Relaxed structures from a DFT study of these cases:
- the etch step (*Si)2CF2 + F2(g) → (*Si)CF3 + *SiF (F2 breaking the C-Si back bond; once the site has reacted with 1 F2; C in place of the reacting Si atom) on Si(100)-(2×1), with one F on each dimer atom
- the etch step F2(g) → F (on a further Si) + F (on the site's neighbour Si and a further Si), with the surface's Si-Si parted (the first reaction of F2 near the C-Si back bond of (*Si)2CF2; once the site has reacted with 1 F2; C in place of the reacting Si atom) on Si(100)-(2×1), with one F on each dimer atom

They can include metastable forms, forms that only their symmetry keeps from distorting, and reference structures, such as a clean host or a free molecule. Many lattices were held, and may come from another functional. Learned potentials proposed many of the starting structures, and made any amorphous part.

A slab (1 C, 12 F, 16 H and 55 Si atoms), relaxed in r2SCAN+rVV10 with the first 32 atoms held:
84
Lattice="10.8715 0 0 0 10.8715 0 0 0 25" pbc="T T F"
H 0.806 0.806 6.004
H 6.24 0.804 6
H 1.912 1.912 6.004
H 7.35 1.914 6
H 3.523 3.523 6.004
H 8.957 3.522 6
H 4.63 4.63 6.004
H 10.068 4.632 6
H 0.804 6.24 6
H 6.241 6.241 6.004
H 1.914 7.35 6
H 7.348 7.348 6.004
H 3.522 8.957 6
H 8.959 8.959 6.004
H 4.632 10.068 6
H 10.066 10.066 6.004
Si 0 0 6.927
Si 5.436 0 6.927
Si 2.718 2.718 6.927
Si 8.154 2.718 6.927
Si 0 5.436 6.927
Si 5.436 5.436 6.927
Si 2.718 8.154 6.927
Si 8.154 8.154 6.927
Si 4.077 1.359 8.286
Si 9.513 1.359 8.286
Si 1.359 4.077 8.286
Si 6.795 4.077 8.286
Si 4.077 6.795 8.286
Si 9.513 6.795 8.286
Si 1.359 9.513 8.286
Si 6.795 9.513 8.286
Si 5.476 2.679 9.634
Si 8.155 5.419 9.64
Si 2.699 5.465 9.628
Si 5.416 8.163 9.639
Si 10.857 8.172 9.625
Si 2.729 10.865 9.647
Si 8.147 0.012 9.662
Si 0.009 2.708 9.651
Si 4.082 4.059 10.886
Si 1.345 1.312 10.996
Si 9.508 4.061 11.015
Si 1.332 6.826 10.998
Si 6.774 6.79 10.957
Si 4.078 9.508 11.042
Si 9.556 9.561 10.988
Si 6.796 1.345 11.09
Si 2.754 2.728 12.239
Si 8.158 8.159 12.242
Si 5.436 5.361 12.281
Si 8.198 2.711 12.442
Si 10.85 5.459 12.352
Si 2.63 8.23 12.397
Si 0.139 10.754 12.421
Si 5.393 10.86 12.474
Si 3.786 6.511 13.459
Si 1.423 4.1 13.586
Si 9.646 1.322 13.705
Si 6.809 4.138 13.741
Si 9.536 6.9 13.668
Si 6.907 9.502 13.718
Si 4.003 1.436 13.751
Si 1.593 9.446 14.176
C 2.619 5.342 14.504
Si 0.506 2.371 14.928
Si 7.855 5.879 14.934
F 4.722 7.151 14.869
Si 8.757 10.387 14.939
Si 5.599 2.593 15.031
Si 10.42 8.656 14.968
Si 2.194 0.672 15.056
Si 6.363 7.744 15.167
F 3.466 4.619 15.344
F 1.843 6.118 15.343
F 2.656 8.737 15.276
F 6.687 1.458 15.367
F 0.058 2.864 16.384
F 8.301 5.384 16.388
F 5.147 3.105 16.459
F 10.505 8.138 16.489
F 8.397 10.648 16.477
F 2.656 0.542 16.589
F 6.136 8.136 16.679

A slab (1 C, 12 F, 16 H and 55 Si atoms), relaxed in r2SCAN+rVV10 with the first 32 atoms held:
84
Lattice="10.8715 0 0 0 10.8715 0 0 0 25" pbc="T T F"
H 0.806 0.806 6.004
H 6.24 0.804 6
H 1.912 1.912 6.004
H 7.35 1.914 6
H 3.523 3.523 6.004
H 8.957 3.522 6
H 4.63 4.63 6.004
H 10.068 4.632 6
H 0.804 6.24 6
H 6.241 6.241 6.004
H 1.914 7.35 6
H 7.348 7.348 6.004
H 3.522 8.957 6
H 8.959 8.959 6.004
H 4.632 10.068 6
H 10.066 10.066 6.004
Si 0 0 6.927
Si 5.436 0 6.927
Si 2.718 2.718 6.927
Si 8.154 2.718 6.927
Si 0 5.436 6.927
Si 5.436 5.436 6.927
Si 2.718 8.154 6.927
Si 8.154 8.154 6.927
Si 4.077 1.359 8.286
Si 9.513 1.359 8.286
Si 1.359 4.077 8.286
Si 6.795 4.077 8.286
Si 4.077 6.795 8.286
Si 9.513 6.795 8.286
Si 1.359 9.513 8.286
Si 6.795 9.513 8.286
Si 8.135 0.019 9.644
Si 5.471 2.683 9.632
Si 10.867 2.731 9.642
Si 8.161 5.42 9.648
Si 2.692 5.463 9.639
Si 0.004 8.151 9.635
Si 5.421 8.159 9.642
Si 2.735 10.862 9.648
Si 4.089 4.068 10.889
Si 9.507 9.521 10.946
Si 1.377 1.377 10.964
Si 9.518 4.071 11.041
Si 1.342 6.818 11.045
Si 6.773 6.777 10.965
Si 4.081 9.505 11.045
Si 6.802 1.351 11.077
Si 0.005 0.014 12.273
Si 2.772 2.757 12.275
Si 5.393 5.387 12.285
Si 8.138 8.151 12.265
Si 8.185 2.718 12.444
Si 10.853 5.452 12.42
Si 2.703 8.174 12.433
Si 5.434 10.841 12.446
Si 4.026 1.384 13.72
Si 6.772 4.126 13.719
Si 1.502 4.157 13.667
Si 3.994 6.655 13.691
Si 9.45 6.849 13.722
Si 6.822 9.421 13.748
Si 1.307 9.579 13.74
Si 9.603 1.334 13.751
C 2.685 5.458 14.612
Si 2.207 0.531 14.939
Si 0.568 2.327 14.925
Si 7.641 5.939 14.93
Si 5.849 7.58 14.934
Si 10.376 8.644 14.918
Si 8.675 10.35 14.941
Si 5.584 2.571 15.018
F 1.807 6.305 15.296
F 6.687 1.464 15.394
F 3.372 4.765 15.589
F 0.174 2.706 16.431
F 5.079 3.078 16.429
F 8.022 5.548 16.438
F 10.726 8.262 16.434
F 2.595 0.178 16.452
F 5.53 7.978 16.451
F 8.39 10.63 16.49
F 2.721 7.996 16.914
F 3.256 8.744 17.977

A slab (1 C, 12 F, 16 H and 55 Si atoms), relaxed in r2SCAN+rVV10 with the first 32 atoms held:
84
Lattice="10.8715 0 0 0 10.8715 0 0 0 25" pbc="T T F"
H 0.806 0.806 6.004
H 6.24 0.804 6
H 1.912 1.912 6.004
H 7.35 1.914 6
H 3.523 3.523 6.004
H 8.957 3.522 6
H 4.63 4.63 6.004
H 10.068 4.632 6
H 0.804 6.24 6
H 6.241 6.241 6.004
H 1.914 7.35 6
H 7.348 7.348 6.004
H 3.522 8.957 6
H 8.959 8.959 6.004
H 4.632 10.068 6
H 10.066 10.066 6.004
Si 0 0 6.927
Si 5.436 0 6.927
Si 2.718 2.718 6.927
Si 8.154 2.718 6.927
Si 0 5.436 6.927
Si 5.436 5.436 6.927
Si 2.718 8.154 6.927
Si 8.154 8.154 6.927
Si 4.077 1.359 8.286
Si 9.513 1.359 8.286
Si 1.359 4.077 8.286
Si 6.795 4.077 8.286
Si 4.077 6.795 8.286
Si 9.513 6.795 8.286
Si 1.359 9.513 8.286
Si 6.795 9.513 8.286
Si 8.135 0.019 9.645
Si 5.471 2.683 9.632
Si 10.867 2.731 9.642
Si 8.161 5.419 9.648
Si 2.691 5.463 9.639
Si 0.004 8.151 9.635
Si 5.422 8.158 9.642
Si 2.735 10.862 9.647
Si 4.09 4.069 10.888
Si 9.506 9.52 10.946
Si 1.377 1.377 10.963
Si 9.518 4.071 11.042
Si 1.341 6.818 11.046
Si 6.774 6.777 10.965
Si 4.081 9.506 11.045
Si 6.802 1.352 11.077
Si 0.004 0.014 12.272
Si 2.771 2.757 12.273
Si 5.394 5.387 12.284
Si 8.138 8.151 12.267
Si 8.184 2.719 12.446
Si 10.852 5.453 12.421
Si 2.703 8.175 12.431
Si 5.435 10.841 12.446
Si 4.027 1.387 13.718
Si 6.771 4.128 13.721
Si 1.502 4.158 13.665
Si 3.993 6.655 13.686
Si 9.448 6.849 13.725
Si 1.306 9.578 13.737
Si 9.603 1.334 13.751
Si 6.821 9.422 13.75
C 2.683 5.461 14.608
Si 2.208 0.532 14.931
Si 0.568 2.327 14.924
Si 7.636 5.942 14.935
Si 5.841 7.583 14.934
Si 10.38 8.642 14.921
Si 8.678 10.349 14.942
Si 5.582 2.573 15.019
F 1.812 6.308 15.29
F 6.685 1.465 15.393
F 3.375 4.764 15.582
F 2.6 0.167 16.445
F 0.174 2.703 16.431
F 5.076 3.078 16.432
F 8.016 5.553 16.443
F 5.504 7.98 16.448
F 10.739 8.259 16.434
F 8.395 10.634 16.491
F 2.757 8.593 17.097
F 2.896 7.322 17.676

A slab (1 C, 12 F, 16 H and 55 Si atoms), relaxed in r2SCAN+rVV10 with the first 32 atoms held:
84
Lattice="10.8715 0 0 0 10.8715 0 0 0 25" pbc="T T F"
H 0.806 0.806 6.004
H 6.24 0.804 6
H 1.912 1.912 6.004
H 7.35 1.914 6
H 3.523 3.523 6.004
H 8.957 3.522 6
H 4.63 4.63 6.004
H 10.068 4.632 6
H 0.804 6.24 6
H 6.241 6.241 6.004
H 1.914 7.35 6
H 7.348 7.348 6.004
H 3.522 8.957 6
H 8.959 8.959 6.004
H 4.632 10.068 6
H 10.066 10.066 6.004
Si 0 0 6.927
Si 5.436 0 6.927
Si 2.718 2.718 6.927
Si 8.154 2.718 6.927
Si 0 5.436 6.927
Si 5.436 5.436 6.927
Si 2.718 8.154 6.927
Si 8.154 8.154 6.927
Si 4.077 1.359 8.286
Si 9.513 1.359 8.286
Si 1.359 4.077 8.286
Si 6.795 4.077 8.286
Si 4.077 6.795 8.286
Si 9.513 6.795 8.286
Si 1.359 9.513 8.286
Si 6.795 9.513 8.286
Si 8.136 0.019 9.644
Si 5.472 2.683 9.633
Si 10.866 2.731 9.641
Si 8.16 5.42 9.648
Si 2.692 5.463 9.639
Si 0.005 8.15 9.635
Si 5.421 8.158 9.642
Si 2.735 10.862 9.648
Si 4.09 4.069 10.889
Si 9.507 9.52 10.945
Si 1.376 1.378 10.964
Si 9.518 4.071 11.041
Si 1.342 6.817 11.047
Si 6.772 6.777 10.966
Si 4.081 9.505 11.045
Si 6.803 1.352 11.077
Si 0.004 0.015 12.272
Si 2.772 2.758 12.274
Si 5.393 5.387 12.287
Si 8.139 8.151 12.264
Si 8.185 2.719 12.445
Si 10.852 5.451 12.421
Si 2.705 8.174 12.433
Si 5.436 10.84 12.445
Si 4.028 1.385 13.717
Si 6.773 4.126 13.72
Si 1.502 4.157 13.668
Si 3.993 6.654 13.693
Si 9.449 6.85 13.721
Si 6.823 9.422 13.748
Si 1.306 9.578 13.736
Si 9.603 1.334 13.753
C 2.669 5.472 14.615
Si 2.21 0.528 14.931
Si 0.57 2.324 14.925
Si 7.64 5.941 14.933
Si 5.845 7.584 14.935
Si 10.378 8.642 14.919
Si 8.676 10.349 14.942
Si 5.579 2.576 15.019
F 1.781 6.335 15.26
F 6.677 1.472 15.418
F 3.334 4.8 15.62
F 2.603 0.163 16.445
F 0.177 2.697 16.433
F 5.056 3.1 16.418
F 8.028 5.55 16.438
F 5.516 7.989 16.449
F 10.734 8.26 16.433
F 8.392 10.63 16.491
F 2.761 8.579 17.088
F 2.955 7.298 17.626

A slab (1 C, 12 F, 16 H and 55 Si atoms), relaxed in r2SCAN+rVV10 with the first 32 atoms held:
84
Lattice="10.8715 0 0 0 10.8715 0 0 0 25" pbc="T T F"
H 0.806 0.806 6.004
H 6.24 0.804 6
H 1.912 1.912 6.004
H 7.35 1.914 6
H 3.523 3.523 6.004
H 8.957 3.522 6
H 4.63 4.63 6.004
H 10.068 4.632 6
H 0.804 6.24 6
H 6.241 6.241 6.004
H 1.914 7.35 6
H 7.348 7.348 6.004
H 3.522 8.957 6
H 8.959 8.959 6.004
H 4.632 10.068 6
H 10.066 10.066 6.004
Si 0 0 6.927
Si 5.436 0 6.927
Si 2.718 2.718 6.927
Si 8.154 2.718 6.927
Si 0 5.436 6.927
Si 5.436 5.436 6.927
Si 2.718 8.154 6.927
Si 8.154 8.154 6.927
Si 4.077 1.359 8.286
Si 9.513 1.359 8.286
Si 1.359 4.077 8.286
Si 6.795 4.077 8.286
Si 4.077 6.795 8.286
Si 9.513 6.795 8.286
Si 1.359 9.513 8.286
Si 6.795 9.513 8.286
Si 5.462 2.698 9.65
Si 10.864 2.734 9.631
Si 2.71 5.442 9.631
Si 5.434 8.147 9.645
Si 0.005 8.157 9.626
Si 2.741 10.853 9.639
Si 8.128 0.022 9.65
Si 8.136 5.432 9.66
Si 1.404 1.397 10.935
Si 4.139 4.129 10.935
Si 9.502 9.513 10.948
Si 9.499 4.059 11.024
Si 6.718 6.743 11.014
Si 1.343 6.799 11.001
Si 4.081 9.492 11.036
Si 6.785 1.345 11.094
Si 0.004 0.076 12.241
Si 2.779 2.785 12.243
Si 8.117 8.144 12.254
Si 5.246 5.528 12.446
Si 10.837 5.46 12.368
Si 2.744 8.099 12.392
Si 8.167 2.726 12.452
Si 5.424 10.802 12.471
Si 1.115 9.351 13.508
Si 1.481 4.186 13.602
Si 4.064 1.454 13.697
Si 6.734 4.161 13.674
Si 9.387 6.776 13.682
Si 9.596 1.324 13.757
Si 6.822 9.385 13.771
Si 3.774 6.899 14.157
C 2.644 5.324 14.709
Si 0.456 2.491 14.924
Si 7.636 5.884 14.95
Si 10.285 8.539 14.881
F 1.886 10.271 14.923
Si 8.667 10.324 14.936
Si 5.656 2.591 14.998
Si 5.911 7.566 15.047
Si 2.35 1.041 15.215
F 6.751 1.442 15.282
F 3.061 7.899 15.301
F 3.504 4.427 15.371
F 1.784 5.772 15.694
F 10.812 2.975 16.36
F 8.112 5.453 16.419
F 10.832 8.237 16.352
F 5.206 2.987 16.463
F 8.431 10.629 16.488
F 5.802 8.056 16.573
F 2.778 0.89 16.728

A slab (1 C, 12 F, 16 H and 55 Si atoms), relaxed in r2SCAN+rVV10 with the first 32 atoms held:
84
Lattice="10.8715 0 0 0 10.8715 0 0 0 22.5" pbc="T T F"
H 0.806 0.806 6.004
H 6.24 0.804 6
H 1.912 1.912 6.004
H 7.35 1.914 6
H 3.523 3.523 6.004
H 8.957 3.522 6
H 4.63 4.63 6.004
H 10.068 4.632 6
H 0.804 6.24 6
H 6.241 6.241 6.004
H 1.914 7.35 6
H 7.348 7.348 6.004
H 3.522 8.957 6
H 8.959 8.959 6.004
H 4.632 10.068 6
H 10.066 10.066 6.004
Si 0 0 6.927
Si 5.436 0 6.927
Si 2.718 2.718 6.927
Si 8.154 2.718 6.927
Si 0 5.436 6.927
Si 5.436 5.436 6.927
Si 2.718 8.154 6.927
Si 8.154 8.154 6.927
Si 4.077 1.359 8.286
Si 9.513 1.359 8.286
Si 1.359 4.077 8.286
Si 6.795 4.077 8.286
Si 4.077 6.795 8.286
Si 9.513 6.795 8.286
Si 1.359 9.513 8.286
Si 6.795 9.513 8.286
Si 8.132 0.022 9.642
Si 5.456 2.71 9.647
Si 10.852 2.741 9.629
Si 2.7 5.457 9.642
Si 0.028 8.132 9.643
Si 5.43 8.152 9.645
Si 2.744 10.841 9.607
Si 8.147 5.429 9.673
Si 1.33 1.304 10.871
Si 4.055 4.069 10.942
Si 9.497 9.493 10.919
Si 6.723 6.758 11.02
Si 4.105 9.534 11.016
Si 6.807 1.382 11.066
Si 9.543 4.098 11.062
Si 1.393 6.815 11.073
Si 10.843 0.001 12.237
Si 2.71 2.621 12.169
Si 8.157 8.132 12.26
Si 8.171 2.761 12.443
Si 5.303 5.407 12.404
Si 2.746 8.238 12.421
Si 5.451 10.867 12.43
Si 0.051 5.446 12.469
Si 1.435 3.899 13.625
Si 9.584 1.343 13.707
Si 4.006 1.376 13.689
Si 6.766 4.155 13.749
Si 9.501 6.861 13.727
Si 6.932 9.528 13.7
Si 1.301 9.603 13.692
Si 4.162 6.972 13.816
F 2.723 4.51 14.418
Si 2.21 0.497 14.936
Si 0.506 2.209 14.943
Si 7.704 5.967 14.937
Si 6.082 7.761 14.941
Si 10.394 8.687 14.91
Si 8.716 10.411 14.922
Si 5.448 2.683 15.005
F 1.704 6.589 15.228
C 3.029 6.859 15.431
F 6.444 1.624 15.677
F 3.038 8.136 15.921
F 4.698 3.416 16.195
F 2.619 0.102 16.432
F 0.097 2.629 16.433
F 8.076 5.567 16.443
F 3.459 6.063 16.408
F 10.744 8.352 16.436
F 5.766 8.128 16.467
F 8.387 10.721 16.456
